Relaxed crystal structures

ErPtGe (Pnma), relaxed in r2SCAN:
{"group": "Pnma", "cell": {"a": 6.947, "b": 4.325, "c": 7.538}, "sites": [["Er", "4c", 0.0033, 0.25, 0.2043], ["Pt", "4c", 0.2947, 0.25, 0.9164], ["Ge", "4c", 0.1901, 0.25, 0.5896]]}
